Relaxed structures from a DFT study of an adlayer of N(CH3)2 on Si-terminated TaSi2(10-12)

They can include metastable forms and reference structures, such as a clean host or a free molecule. Learned potentials proposed many of the starting structures, and made any amorphous part.

A slab (C16H48N8Si60Ta27), relaxed in rev-vdW-DF2 with the first 45 atoms held:
159
Lattice="14.3049 0 0 -4.6427 10.6756 0 0 0 25" pbc="T T F"
Si 10.787 1.638 6
Si 6.519 2.264 6.038
Si -0.298 5.197 6
Si 9.74 5.822 6.038
Si 2.923 8.755 6
Si -1.344 9.381 6.038
Si 13.721 0.529 6.488
Si 2.636 4.087 6.488
Si 5.857 7.646 6.488
Ta 8.317 0.564 6.88
Si 4.068 1.101 6.86
Ta 11.538 4.123 6.88
Si 7.289 4.66 6.86
Ta 0.454 7.681 6.88
Si 10.509 8.218 6.86
Ta 0.257 3.004 7.31
Ta 3.478 6.563 7.31
Ta 6.698 10.121 7.31
Ta 1.67 0.107 7.74
Ta 4.891 3.665 7.74
Ta 8.112 7.224 7.74
Si 9.069 3.049 7.759
Si -2.015 6.607 7.759
Si 1.205 10.166 7.759
Si 12.182 1.921 8.132
Si 1.098 5.48 8.132
Si 4.319 9.038 8.132
Si 6.761 2.045 8.581
Si 2.493 2.671 8.62
Si 9.981 5.604 8.581
Si 5.714 6.229 8.62
Si -1.103 9.162 8.581
Si 8.935 9.788 8.62
Si 9.695 0.936 9.069
Si -1.389 4.494 9.069
Si 1.831 8.053 9.069
Si 0.042 1.508 9.442
Si 3.263 5.067 9.442
Si 6.483 8.625 9.442
Ta 4.291 0.971 9.461
Ta 7.512 4.53 9.461
Ta 10.733 8.088 9.461
Ta 10.536 3.411 9.891
Ta -0.548 6.97 9.891
Ta 2.672 10.528 9.891
Ta 11.951 0.516 10.282
Si 5.036 3.443 10.284
Ta 0.862 4.081 10.268
Si 8.26 7.031 10.303
Ta 4.091 7.646 10.293
Si -2.827 10.582 10.302
Si 8.183 2.303 10.694
Si 11.401 5.857 10.707
Si 0.315 9.425 10.695
Si 2.679 2.474 11.195
Si 12.773 3.077 11.171
Si 1.698 6.645 11.162
Si 4.911 10.191 11.182
Si 5.873 6.034 11.3
Si 9.111 9.613 11.316
Si 5.663 1.349 11.72
Si -2.187 8.478 11.742
Si 8.906 4.911 11.76
Ta 0.291 1.429 11.989
Ta 3.498 4.967 12.012
Ta 6.732 8.534 11.994
Si 10.363 1.895 12.15
Si -0.736 5.467 12.162
Si 2.498 9.022 12.19
Ta 3.296 0.256 12.344
Ta 6.517 3.767 12.308
Ta 9.745 7.345 12.332
Ta 7.928 0.838 12.849
Si 1.137 4.046 12.842
Ta 0.085 7.929 12.85
Si 12.226 0.481 12.896
Ta 11.191 4.36 12.879
Si 4.375 7.578 12.934
Si 4.059 2.677 13.143
Si 7.329 6.317 13.256
Si -3.715 9.893 13.283
Si 8.798 3.189 13.495
Si -2.311 6.792 13.54
Si 0.884 10.316 13.517
Si 2.13 6.548 13.836
Si -0.915 3.118 13.894
Si 5.475 10.202 13.904
H 5.974 4.09 14.603
N 6.564 0.437 14.799
N 9.913 3.808 14.841
N -1.119 7.45 14.816
N 6.926 5.939 14.935
H 9.144 7.954 14.89
H 5.47 2.24 15.039
H 3.948 4.746 14.998
N -3.995 9.689 15.004
H 10.629 1.83 15.12
H 1.797 2.775 15.054
H -0.597 5.405 15.108
H -1.59 9.492 15.136
H 9.354 5.819 15.154
H 2.879 9.266 15.178
H 12.579 0.262 15.356
C 6.616 4.599 15.361
H 1.718 0.743 15.48
N -0.255 3.061 15.549
H 7.487 3.95 15.543
N 2.566 6.234 15.524
C 5.985 1.489 15.644
H 7.063 7.901 15.634
C 9.813 8.473 15.6
N 6.066 9.964 15.598
C 10.152 2.625 15.7
C 9.725 4.967 15.724
C -0.824 6.3 15.696
C -1.248 8.622 15.696
C 2.51 10.143 15.723
C 1.161 3.14 15.875
C 3.669 5.367 15.859
H 10.611 7.761 15.886
C 1.051 0.022 15.967
C 7.056 6.878 16.028
H 9.198 2.238 16.109
H 1.435 4.189 16.081
H -0.258 8.857 16.12
C 7.252 10.594 16.145
H 6.785 1.969 16.233
H 10.695 5.239 16.171
H 4.541 5.969 16.165
H 3.338 10.634 16.246
H 5.244 1.054 16.344
H 6.025 4.605 16.294
H -1.698 6.099 16.343
H 0.023 6.523 16.346
H 4.545 8.697 16.331
H 0.187 0.574 16.376
H 1.463 7.787 16.418
H 10.789 2.894 16.547
H 12.301 3.774 16.463
H -1.931 8.409 16.538
H 9.232 8.693 16.509
H 1.767 9.827 16.48
H 9.028 4.736 16.551
H 7.964 6.713 16.641
C -1.031 3.36 16.736
H 3.415 4.689 16.701
H 6.196 6.777 16.71
C 2.19 7.015 16.681
C 5.31 9.391 16.694
H 11.644 0.786 16.788
H 1.393 2.54 16.775
H 7.796 9.882 16.792
H -3.043 10.248 16.815
H 3.073 7.517 17.126
H 4.832 10.159 17.337
H 13.121 2.469 17.378
H -0.513 4.118 17.354
H 5.989 8.825 17.358
H 1.762 6.373 17.48

A slab (C16H48N8Si60Ta27), relaxed in rev-vdW-DF2 with the first 45 atoms held:
159
Lattice="14.3049 0 0 -4.6427 10.6756 0 0 0 25" pbc="T T F"
Si 10.787 1.638 6
Si 6.519 2.264 6.038
Si -0.298 5.197 6
Si 9.74 5.822 6.038
Si 2.923 8.755 6
Si -1.344 9.381 6.038
Si 13.721 0.529 6.488
Si 2.636 4.087 6.488
Si 5.857 7.646 6.488
Ta 8.317 0.564 6.88
Si 4.068 1.101 6.86
Ta 11.538 4.123 6.88
Si 7.289 4.66 6.86
Ta 0.454 7.681 6.88
Si 10.509 8.218 6.86
Ta 0.257 3.004 7.31
Ta 3.478 6.563 7.31
Ta 6.698 10.121 7.31
Ta 1.67 0.107 7.74
Ta 4.891 3.665 7.74
Ta 8.112 7.224 7.74
Si 9.069 3.049 7.759
Si -2.015 6.607 7.759
Si 1.205 10.166 7.759
Si 12.182 1.921 8.132
Si 1.098 5.48 8.132
Si 4.319 9.038 8.132
Si 6.761 2.045 8.581
Si 2.493 2.671 8.62
Si 9.981 5.604 8.581
Si 5.714 6.229 8.62
Si -1.103 9.162 8.581
Si 8.935 9.788 8.62
Si 9.695 0.936 9.069
Si -1.389 4.494 9.069
Si 1.831 8.053 9.069
Si 0.042 1.508 9.442
Si 3.263 5.067 9.442
Si 6.483 8.625 9.442
Ta 4.291 0.971 9.461
Ta 7.512 4.53 9.461
Ta 10.733 8.088 9.461
Ta 10.536 3.411 9.891
Ta -0.548 6.97 9.891
Ta 2.672 10.528 9.891
Ta 11.945 0.526 10.284
Si 5.051 3.447 10.299
Ta 0.862 4.082 10.284
Si 8.254 7.001 10.297
Ta 4.099 7.644 10.302
Si -2.823 10.595 10.294
Si 8.183 2.318 10.704
Si 11.412 5.869 10.682
Si 0.321 9.422 10.7
Si 2.688 2.471 11.176
Si 12.774 3.064 11.151
Si 1.694 6.643 11.176
Si 4.92 10.201 11.153
Si 9.111 9.627 11.294
Si 5.894 6.029 11.351
Si 5.654 1.357 11.728
Si -2.139 8.487 11.689
Si 8.876 4.896 11.843
Ta 0.302 1.437 11.98
Ta 3.485 4.96 12.016
Ta 6.744 8.553 11.985
Si 10.398 1.868 12.191
Si -0.699 5.474 12.178
Si 2.498 9.01 12.189
Ta 3.3 0.255 12.337
Ta 9.769 7.364 12.29
Ta 6.53 3.751 12.351
Ta 7.912 0.84 12.823
Ta 11.211 4.434 12.794
Si 12.25 0.384 12.922
Si 1.113 3.989 12.874
Si 4.331 7.508 12.926
Ta 0.097 7.93 12.869
Si 4.002 2.658 13.156
Si -3.697 9.874 13.245
Si 7.469 6.391 13.259
Si -2.307 6.854 13.473
Si 0.902 10.303 13.526
Si 8.906 3.066 13.637
Si -1.061 3.021 13.796
Si 5.161 9.857 13.756
Si 2.021 6.37 13.862
H 5.314 4.785 14.379
H 6.814 3.717 14.489
N -1.187 7.433 14.825
N 6.531 0.41 14.856
H 11.228 4.502 14.868
C 6.275 4.637 14.903
N 7.078 5.824 14.888
H 9.784 5.633 15.036
H 9.434 7.875 14.962
N -4.01 9.78 14.96
H 5.372 2.181 15.066
H -0.732 5.366 15.099
H 2.834 9.227 15.235
H -1.589 9.491 15.165
N 9.34 3.546 15.281
H 3.501 4.279 15.317
H 1.584 0.923 15.355
H 1.433 3.138 15.36
C 10.215 4.683 15.383
H 10.735 1.016 15.519
N -0.661 2.945 15.524
N 5.585 9.661 15.468
N 2.387 6.05 15.57
C 9.434 8.802 15.563
H 8.383 9.156 15.617
C 5.805 1.388 15.685
C -0.973 6.254 15.694
C -1.414 8.575 15.729
H 5.045 7.653 15.769
C 2.469 10.105 15.783
C 0.938 0.191 15.859
H 6.035 4.299 15.924
H 11.637 2.709 16.099
C 0.631 3.235 16.107
C 3.276 5.032 16.085
H 7.66 7.4 16.144
C 10.697 0.146 16.189
H 0.018 0.702 16.188
H 4.973 0.892 16.222
C 7.478 6.326 16.189
H 8.431 2.003 16.344
H -1.888 6.059 16.285
H 1.373 7.751 16.263
C 5.252 8.569 16.344
H -0.51 8.71 16.348
H 3.309 10.56 16.328
H 6.477 1.835 16.432
H 10.572 4.83 16.418
H 4.225 5.478 16.444
H -0.165 6.446 16.4
H -2.267 8.38 16.405
C 12.623 2.866 16.548
C 8.815 3.014 16.522
H 0.663 4.266 16.506
H 1.71 9.784 16.52
H 8.384 5.839 16.59
C 2.023 6.955 16.639
H 9.771 8.549 16.59
H 7.071 10.657 16.604
H -3.175 10.491 16.76
H 0.856 2.549 16.945
H 6.668 6.159 16.919
H 10.034 0.398 17.043
H 8.005 3.623 16.969
H 2.82 4.515 16.952
H 4.364 8.8 16.969
H 2.915 7.423 17.095
H 6.076 8.369 17.051
H 12.821 2.025 17.243
H 12.594 3.789 17.165
H 9.619 2.934 17.277
H 1.502 6.417 17.459

A slab (C16H48N8Si60Ta27), relaxed in rev-vdW-DF2 with the first 45 atoms held:
159
Lattice="14.3049 0 0 -4.6427 10.6756 0 0 0 25" pbc="T T F"
Si 10.787 1.638 6
Si 6.519 2.264 6.038
Si -0.298 5.197 6
Si 9.74 5.822 6.038
Si 2.923 8.755 6
Si -1.344 9.381 6.038
Si 13.721 0.529 6.488
Si 2.636 4.087 6.488
Si 5.857 7.646 6.488
Ta 8.317 0.564 6.88
Si 4.068 1.101 6.86
Ta 11.538 4.123 6.88
Si 7.289 4.66 6.86
Ta 0.454 7.681 6.88
Si 10.509 8.218 6.86
Ta 0.257 3.004 7.31
Ta 3.478 6.563 7.31
Ta 6.698 10.121 7.31
Ta 1.67 0.107 7.74
Ta 4.891 3.665 7.74
Ta 8.112 7.224 7.74
Si 9.069 3.049 7.759
Si -2.015 6.607 7.759
Si 1.205 10.166 7.759
Si 12.182 1.921 8.132
Si 1.098 5.48 8.132
Si 4.319 9.038 8.132
Si 6.761 2.045 8.581
Si 2.493 2.671 8.62
Si 9.981 5.604 8.581
Si 5.714 6.229 8.62
Si -1.103 9.162 8.581
Si 8.935 9.788 8.62
Si 9.695 0.936 9.069
Si -1.389 4.494 9.069
Si 1.831 8.053 9.069
Si 0.042 1.508 9.442
Si 3.263 5.067 9.442
Si 6.483 8.625 9.442
Ta 4.291 0.971 9.461
Ta 7.512 4.53 9.461
Ta 10.733 8.088 9.461
Ta 10.536 3.411 9.891
Ta -0.548 6.97 9.891
Ta 2.672 10.528 9.891
Ta 11.95 0.516 10.282
Si 5.031 3.433 10.288
Ta 0.867 4.08 10.271
Si 8.261 7.029 10.301
Ta 4.088 7.64 10.283
Si -2.825 10.584 10.299
Si 8.189 2.315 10.686
Si 11.4 5.859 10.703
Si 0.316 9.435 10.704
Si 4.915 10.169 11.141
Si 2.697 2.482 11.23
Si 12.778 3.079 11.17
Si 1.699 6.644 11.153
Si 5.877 6.021 11.28
Si 9.107 9.611 11.316
Si 8.91 4.918 11.736
Si -2.199 8.474 11.745
Si 5.66 1.33 11.755
Ta 0.299 1.429 11.987
Ta 3.505 4.967 12.021
Ta 6.73 8.517 11.992
Si 10.396 1.903 12.152
Si -0.734 5.469 12.158
Ta 3.291 0.246 12.338
Ta 6.511 3.757 12.317
Ta 9.732 7.34 12.337
Si 2.49 9.024 12.299
Ta 7.978 0.847 12.792
Si 1.138 4.048 12.847
Ta 0.071 7.94 12.839
Si 12.256 0.492 12.904
Ta 11.192 4.359 12.871
Si 4.388 7.524 12.904
Si 4.108 2.667 13.191
Si 7.278 6.286 13.281
Si -3.725 9.886 13.281
Si 8.801 3.22 13.458
Si -2.318 6.772 13.537
Si 0.849 10.369 13.649
Si 2.122 6.581 13.807
Si 5.46 10.195 13.758
Si -0.915 3.108 13.895
H 5.946 4.031 14.727
N 9.913 3.813 14.818
N -1.123 7.402 14.807
H 7.88 0.527 14.932
H 9.093 7.937 14.864
H 1.803 2.78 15.039
N 6.83 5.946 14.964
N -4.067 9.688 14.994
H 10.536 1.798 15.077
H -0.551 5.368 15.069
H 9.299 5.81 15.14
H -1.716 9.393 15.147
H 3.761 4.727 15.21
N 5.78 0.307 15.284
H 6.973 2.061 15.379
H 1.54 0.793 15.471
C 7.033 0.972 15.539
N -0.25 3.046 15.548
C 6.552 4.614 15.457
N 2.51 6.389 15.516
N 5.797 10.01 15.492
H 7.824 10.579 15.493
H 6.954 7.935 15.584
C 9.729 8.478 15.59
C 10.164 2.635 15.676
H 7.449 4.018 15.692
C 9.716 4.973 15.701
C -0.773 6.256 15.668
C -1.306 8.549 15.703
H 3.85 9.32 15.844
H 3.765 0.442 15.898
C 1.168 3.137 15.865
H 10.522 7.781 15.925
C 0.948 0.018 15.967
C 3.538 5.484 15.975
C 6.953 6.93 16.02
H 1.433 4.188 16.072
H 10.692 5.28 16.112
H 1.61 8.205 16.115
H -0.331 8.836 16.12
C 4.756 0.804 16.188
H 4.706 1.913 16.167
H 9.235 2.327 16.191
H 4.462 6.043 16.197
C 6.999 10.392 16.196
H -1.618 6.039 16.346
H 0.097 6.496 16.281
H 0.062 0.5 16.422
H 10.896 2.877 16.449
H 5.951 4.659 16.382
C 4.756 9.593 16.4
H 12.339 3.81 16.494
C 2.174 7.361 16.539
H -1.972 8.289 16.546
H 9.109 8.716 16.468
H 7.382 0.806 16.578
H 9.055 4.725 16.551
H 7.863 6.791 16.638
C -1.019 3.327 16.747
H 6.094 6.86 16.71
H 11.488 0.633 16.803
H 1.414 2.54 16.763
H -3.087 10.263 16.786
H 3.233 4.958 16.902
H 7.311 9.601 16.905
H 3.091 7.761 17.005
H 5.075 8.71 16.987
H 4.499 10.386 17.134
H 4.969 0.491 17.23
H 13.078 2.415 17.343
H -0.467 4.025 17.401
H 1.587 6.91 17.366

A slab (C16H48N8Si60Ta27), relaxed in rev-vdW-DF2 with the first 45 atoms held:
159
Lattice="14.3049 0 0 -4.6427 10.6756 0 0 0 25" pbc="T T F"
Si 10.787 1.638 6
Si 6.519 2.264 6.038
Si -0.298 5.197 6
Si 9.74 5.822 6.038
Si 2.923 8.755 6
Si -1.344 9.381 6.038
Si 13.721 0.529 6.488
Si 2.636 4.087 6.488
Si 5.857 7.646 6.488
Ta 8.317 0.564 6.88
Si 4.068 1.101 6.86
Ta 11.538 4.123 6.88
Si 7.289 4.66 6.86
Ta 0.454 7.681 6.88
Si 10.509 8.218 6.86
Ta 0.257 3.004 7.31
Ta 3.478 6.563 7.31
Ta 6.698 10.121 7.31
Ta 1.67 0.107 7.74
Ta 4.891 3.665 7.74
Ta 8.112 7.224 7.74
Si 9.069 3.049 7.759
Si -2.015 6.607 7.759
Si 1.205 10.166 7.759
Si 12.182 1.921 8.132
Si 1.098 5.48 8.132
Si 4.319 9.038 8.132
Si 6.761 2.045 8.581
Si 2.493 2.671 8.62
Si 9.981 5.604 8.581
Si 5.714 6.229 8.62
Si -1.103 9.162 8.581
Si 8.935 9.788 8.62
Si 9.695 0.936 9.069
Si -1.389 4.494 9.069
Si 1.831 8.053 9.069
Si 0.042 1.508 9.442
Si 3.263 5.067 9.442
Si 6.483 8.625 9.442
Ta 4.291 0.971 9.461
Ta 7.512 4.53 9.461
Ta 10.733 8.088 9.461
Ta 10.536 3.411 9.891
Ta -0.548 6.97 9.891
Ta 2.672 10.528 9.891
Ta 11.945 0.519 10.298
Si 5.041 3.445 10.278
Ta 0.856 4.075 10.289
Si 8.259 7.029 10.304
Ta 4.08 7.64 10.288
Si -2.825 10.582 10.291
Si 8.189 2.308 10.706
Si 11.401 5.874 10.697
Si 0.321 9.416 10.709
Si 2.688 2.49 11.202
Si 12.768 3.063 11.167
Si 1.686 6.617 11.19
Si 4.907 10.194 11.185
Si 5.894 6.064 11.292
Si 9.126 9.638 11.318
Si 5.699 1.361 11.691
Si 8.906 4.924 11.741
Si -2.141 8.476 11.706
Ta 0.321 1.426 11.974
Ta 3.521 4.967 12
Ta 6.744 8.555 11.992
Si 10.345 1.897 12.185
Si -0.752 5.458 12.165
Si 2.49 9.018 12.201
Ta 3.316 0.271 12.307
Ta 6.51 3.806 12.313
Ta 9.741 7.385 12.336
Ta 11.166 4.383 12.834
Si 12.196 0.369 12.93
Ta 7.928 0.832 12.855
Si 1.043 3.907 12.893
Si 4.3 7.435 12.891
Ta 0.102 7.899 12.884
Si 4.131 2.687 13.107
Si 7.337 6.325 13.292
Si -3.649 9.874 13.317
Si -2.357 6.849 13.53
Si 0.868 10.362 13.512
Si 8.743 3.224 13.551
Si 13.047 2.684 13.801
Si 4.953 9.646 13.844
Si 1.878 6.092 13.896
N 6.543 0.472 14.814
N 9.961 3.904 14.782
N -1.151 7.413 14.825
H 5.811 2.459 14.92
H 5.718 4.611 14.978
H -0.979 5.313 15.009
H 9.396 5.911 15.03
N 6.99 6.27 15.02
H 2.67 0.744 15.13
H 10.618 1.927 15.083
H 2.631 3.477 15.076
N -3.589 10.036 15.065
H 7.701 8.201 15.35
H 2.48 9.174 15.278
H -1.311 9.479 15.268
N -0.846 2.321 15.51
H 4.282 7.273 15.474
H 10.101 8.096 15.529
H 12.676 0.374 15.559
C 6.103 1.641 15.585
C 9.727 5.069 15.637
N 2.256 5.509 15.55
C -0.957 6.205 15.643
N 5.175 9.187 15.559
C 1.739 0.508 15.672
H 1.127 1.421 15.653
C 10.37 2.814 15.677
C 6.365 5.151 15.689
C -1.113 8.537 15.771
C 2.28 10.121 15.792
H 0.268 4.063 15.899
C 2.818 4.205 15.877
C 7.543 7.272 15.909
C 10.116 9.097 15.988
H 10.544 0.398 16.09
H 3.907 4.252 16.052
H 7.084 4.421 16.111
H 10.674 5.343 16.13
C 13.005 1.168 16.244
H 5.246 1.386 16.239
H 6.942 1.991 16.215
H -0.009 6.256 16.176
C 4.543 8.06 16.196
H -0.101 8.572 16.206
H 11.251 3.133 16.25
H 9.081 9.353 16.262
H 3.172 10.448 16.339
H 9.552 2.563 16.38
C -0.328 3.314 16.429
H 8.988 4.841 16.424
H -1.77 6.127 16.39
H 8.498 6.969 16.372
H 5.733 5.506 16.522
H 1.459 9.966 16.519
H 1.768 7.303 16.555
H -1.825 8.38 16.598
C 5.622 10.13 16.556
H 2.009 0.267 16.715
H 6.863 7.476 16.744
H 3.627 8.373 16.726
H 2.353 3.814 16.8
C 2.118 6.285 16.769
H 13.818 0.773 16.879
H 12.171 1.41 16.933
H -3.616 9.042 16.929
H -1.127 3.827 17.01
H 5.183 7.618 16.979
H 6.501 9.743 17.112
H 0.328 2.82 17.171
H 3.078 6.353 17.313
H 4.839 10.343 17.317
H 1.403 5.806 17.47

A slab (C18H54N9Si60Ta27), relaxed in rev-vdW-DF2 with the first 45 atoms held:
168
Lattice="14.3049 0 0 -4.6427 10.6756 0 0 0 25" pbc="T T F"
Si 10.787 1.638 6
Si 6.519 2.264 6.038
Si -0.298 5.197 6
Si 9.74 5.822 6.038
Si 2.923 8.755 6
Si -1.344 9.381 6.038
Si 13.721 0.529 6.488
Si 2.636 4.087 6.488
Si 5.857 7.646 6.488
Ta 8.317 0.564 6.88
Si 4.068 1.101 6.86
Ta 11.538 4.123 6.88
Si 7.289 4.66 6.86
Ta 0.454 7.681 6.88
Si 10.509 8.218 6.86
Ta 0.257 3.004 7.31
Ta 3.478 6.563 7.31
Ta 6.698 10.121 7.31
Ta 1.67 0.107 7.74
Ta 4.891 3.665 7.74
Ta 8.112 7.224 7.74
Si 9.069 3.049 7.759
Si -2.015 6.607 7.759
Si 1.205 10.166 7.759
Si 12.182 1.921 8.132
Si 1.098 5.48 8.132
Si 4.319 9.038 8.132
Si 6.761 2.045 8.581
Si 2.493 2.671 8.62
Si 9.981 5.604 8.581
Si 5.714 6.229 8.62
Si -1.103 9.162 8.581
Si 8.935 9.788 8.62
Si 9.695 0.936 9.069
Si -1.389 4.494 9.069
Si 1.831 8.053 9.069
Si 0.042 1.508 9.442
Si 3.263 5.067 9.442
Si 6.483 8.625 9.442
Ta 4.291 0.971 9.461
Ta 7.512 4.53 9.461
Ta 10.733 8.088 9.461
Ta 10.536 3.411 9.891
Ta -0.548 6.97 9.891
Ta 2.672 10.528 9.891
Ta 11.948 0.529 10.277
Si 5.051 3.476 10.31
Ta 0.868 4.08 10.288
Si 8.254 7.002 10.301
Ta 4.096 7.631 10.272
Si -2.82 10.592 10.301
Si 8.177 2.316 10.705
Si 11.408 5.873 10.673
Si 0.312 9.419 10.69
Si 12.785 3.068 11.131
Si 4.915 10.201 11.135
Si 1.691 6.636 11.167
Si 2.651 2.476 11.28
Si 5.911 6.024 11.319
Si 9.099 9.589 11.253
Si 5.658 1.341 11.75
Si -2.159 8.483 11.709
Si 8.868 4.884 11.843
Ta 0.277 1.403 11.984
Ta 3.498 4.985 11.968
Ta 6.72 8.552 12.009
Si 2.51 8.997 12.137
Si 10.391 1.886 12.202
Si -0.683 5.452 12.153
Ta 3.297 0.218 12.341
Ta 9.763 7.341 12.301
Ta 6.534 3.749 12.369
Ta 7.924 0.821 12.829
Ta 11.203 4.421 12.78
Ta 0.103 7.912 12.841
Si 12.257 0.405 12.889
Si 1.153 4.03 12.93
Si 4.359 7.569 12.852
Si 4.106 2.792 13.214
Si 7.463 6.382 13.26
Si -3.824 9.855 13.269
Si -2.264 6.797 13.434
Si 0.942 10.266 13.468
Si -1.065 3.009 13.724
Si 8.876 3.084 13.666
Si 5.34 10.193 13.759
Si 2.309 6.651 13.909
H 6.695 3.722 14.457
H 5.271 4.908 14.46
H 3.375 0.433 14.564
H 9.234 7.598 14.723
H 11.324 4.231 14.829
N -1.167 7.436 14.785
N 6.616 0.115 14.889
N 3.667 2.498 14.895
C 6.248 4.679 14.921
N 7.138 5.797 14.908
H 1.885 1.375 14.957
H 10.055 5.567 15.019
H 3.07 8.979 14.98
N 10.046 9.528 14.965
H -0.435 5.466 15.096
H -1.94 9.372 15.118
C 2.958 1.285 15.17
H 4.958 7.186 15.178
H 7.304 8.845 15.247
N 9.316 3.583 15.303
C 10.361 4.569 15.362
H 5.804 1.98 15.465
N -0.906 2.782 15.484
C 9.833 8.19 15.453
N 5.687 10.126 15.478
H 11.453 2.002 15.594
N 2.992 6.473 15.581
C 2.377 9.556 15.596
H 0.205 0.818 15.652
H 0.999 3.598 15.687
H 3.731 4.43 15.73
C -0.824 6.313 15.671
H 10.745 7.604 15.662
C -1.4 8.597 15.657
H 1.506 8.921 15.834
C 6.068 1.018 15.905
H 6.062 4.316 15.941
H 8.858 0.807 16.041
C 3.674 3.384 16.042
C 4.287 6.962 16.019
H -0.432 8.994 15.999
C 6.746 9.351 16.046
C -4.238 10.493 16.046
H 3.098 0.957 16.218
C 7.597 6.228 16.217
C 12.297 2.253 16.252
C 0.186 3.21 16.315
H -1.71 5.986 16.251
H 5.166 0.585 16.376
H 7.867 2.589 16.428
H 10.768 4.678 16.384
H 8.643 5.961 16.428
H -0.073 6.662 16.385
H 7.503 7.299 16.353
H 9.26 8.231 16.392
C 9.651 0.207 16.495
H 1.387 5.497 16.541
H 2.863 9.818 16.541
H 2.75 3.265 16.626
C 8.716 3.255 16.581
H 4.189 7.885 16.626
H -1.979 8.31 16.555
H 7.441 9.991 16.617
H -3.29 10.49 16.62
H 6.803 1.147 16.713
H 4.509 3.147 16.739
H 4.78 6.21 16.665
H 12.594 1.337 16.796
C 2.22 6.159 16.769
H 6.337 8.612 16.761
H 9.276 10.251 16.774
H 0.589 2.386 16.942
H 10.354 0.878 17.021
H 11.951 2.976 17.021
H -0.13 4.009 17.019
H 6.973 5.759 16.994
H 8.349 4.138 17.124
H 9.439 2.746 17.246
H 1.835 7.067 17.283
H 4.581 10.221 17.277
H 2.861 5.635 17.504

A slab (C18H54N9Si60Ta27), relaxed in rev-vdW-DF2 with the first 45 atoms held:
168
Lattice="14.3049 0 0 -4.6427 10.6756 0 0 0 25" pbc="T T F"
Si 10.787 1.638 6
Si 6.519 2.264 6.038
Si -0.298 5.197 6
Si 9.74 5.822 6.038
Si 2.923 8.755 6
Si -1.344 9.381 6.038
Si 13.721 0.529 6.488
Si 2.636 4.087 6.488
Si 5.857 7.646 6.488
Ta 8.317 0.564 6.88
Si 4.068 1.101 6.86
Ta 11.538 4.123 6.88
Si 7.289 4.66 6.86
Ta 0.454 7.681 6.88
Si 10.509 8.218 6.86
Ta 0.257 3.004 7.31
Ta 3.478 6.563 7.31
Ta 6.698 10.121 7.31
Ta 1.67 0.107 7.74
Ta 4.891 3.665 7.74
Ta 8.112 7.224 7.74
Si 9.069 3.049 7.759
Si -2.015 6.607 7.759
Si 1.205 10.166 7.759
Si 12.182 1.921 8.132
Si 1.098 5.48 8.132
Si 4.319 9.038 8.132
Si 6.761 2.045 8.581
Si 2.493 2.671 8.62
Si 9.981 5.604 8.581
Si 5.714 6.229 8.62
Si -1.103 9.162 8.581
Si 8.935 9.788 8.62
Si 9.695 0.936 9.069
Si -1.389 4.494 9.069
Si 1.831 8.053 9.069
Si 0.042 1.508 9.442
Si 3.263 5.067 9.442
Si 6.483 8.625 9.442
Ta 4.291 0.971 9.461
Ta 7.512 4.53 9.461
Ta 10.733 8.088 9.461
Ta 10.536 3.411 9.891
Ta -0.548 6.97 9.891
Ta 2.672 10.528 9.891
Ta 11.948 0.529 10.277
Si 5.051 3.476 10.31
Ta 0.868 4.08 10.288
Si 8.254 7.002 10.301
Ta 4.096 7.631 10.271
Si -2.82 10.591 10.301
Si 8.177 2.316 10.705
Si 11.408 5.873 10.673
Si 0.312 9.419 10.69
Si 12.785 3.068 11.131
Si 4.915 10.201 11.134
Si 1.691 6.636 11.167
Si 2.651 2.476 11.28
Si 5.911 6.023 11.319
Si 9.099 9.589 11.253
Si 5.658 1.341 11.75
Si -2.159 8.482 11.71
Si 8.868 4.884 11.843
Ta 0.277 1.403 11.984
Ta 3.498 4.985 11.968
Ta 6.72 8.552 12.009
Si 2.51 8.997 12.137
Si 10.391 1.886 12.202
Si -0.683 5.452 12.153
Ta 3.297 0.217 12.342
Ta 9.763 7.341 12.301
Ta 6.534 3.749 12.369
Ta 7.924 0.821 12.828
Ta 11.203 4.421 12.78
Ta 0.103 7.912 12.841
Si 12.257 0.405 12.889
Si 1.153 4.03 12.93
Si 4.359 7.569 12.852
Si 4.106 2.791 13.214
Si 7.464 6.382 13.261
Si -3.825 9.855 13.269
Si -2.265 6.797 13.434
Si 0.942 10.265 13.469
Si -1.066 3.009 13.724
Si 8.876 3.084 13.665
Si 5.339 10.192 13.758
Si 2.31 6.65 13.909
H 6.694 3.721 14.457
H 5.272 4.909 14.454
H 3.379 0.43 14.563
H 9.23 7.601 14.721
H 11.324 4.231 14.829
N -1.168 7.434 14.785
N 6.617 0.114 14.889
N 3.669 2.496 14.894
C 6.247 4.679 14.919
N 7.138 5.796 14.909
H 1.889 1.37 14.96
H 10.055 5.567 15.016
H 3.069 8.978 14.98
N 10.044 9.53 14.966
H -0.433 5.465 15.093
H -1.944 9.37 15.12
C 2.963 1.281 15.171
H 4.958 7.184 15.178
H 7.296 8.836 15.245
N 9.316 3.583 15.303
C 10.361 4.569 15.361
H 5.806 1.98 15.466
N -0.906 2.783 15.484
C 9.827 8.192 15.454
N 5.685 10.125 15.476
H 11.452 2.006 15.595
N 2.992 6.473 15.582
C 2.377 9.555 15.597
H 0.206 0.82 15.653
H 1.001 3.594 15.685
H 3.729 4.429 15.729
C -0.823 6.312 15.671
H 10.736 7.605 15.668
C -1.403 8.594 15.658
H 1.506 8.921 15.834
C 6.071 1.018 15.906
H 6.056 4.316 15.938
H 8.86 0.81 16.04
C 3.674 3.382 16.041
C 4.287 6.961 16.019
H -0.436 8.992 16.003
C 6.745 9.351 16.043
C -4.237 10.494 16.047
H 3.105 0.954 16.218
H -1.708 5.982 16.25
C 7.597 6.223 16.219
C 12.297 2.256 16.253
C 0.187 3.209 16.314
H 5.171 0.586 16.38
H 7.86 2.598 16.428
H 10.767 4.679 16.383
H 8.648 5.969 16.422
H -0.072 6.661 16.384
H 7.488 7.292 16.365
H 9.249 8.235 16.389
C 9.652 0.208 16.493
H 1.388 5.495 16.54
H 2.864 9.817 16.541
H 2.75 3.262 16.625
C 8.717 3.255 16.581
H 4.19 7.885 16.625
H -1.983 8.306 16.555
H 7.446 9.992 16.605
H -3.289 10.491 16.619
H 6.809 1.148 16.712
H 4.509 3.147 16.739
H 4.78 6.209 16.666
H 12.593 1.339 16.797
C 2.221 6.158 16.77
H 6.339 8.617 16.766
H 9.277 10.254 16.776
H 0.588 2.385 16.942
H 10.357 0.877 17.018
H 11.952 2.979 17.021
H -0.127 4.01 17.017
H 6.984 5.738 16.995
H 8.36 4.139 17.128
H 9.436 2.738 17.242
H 1.834 7.065 17.283
H 4.58 10.224 17.276
H 2.861 5.635 17.504
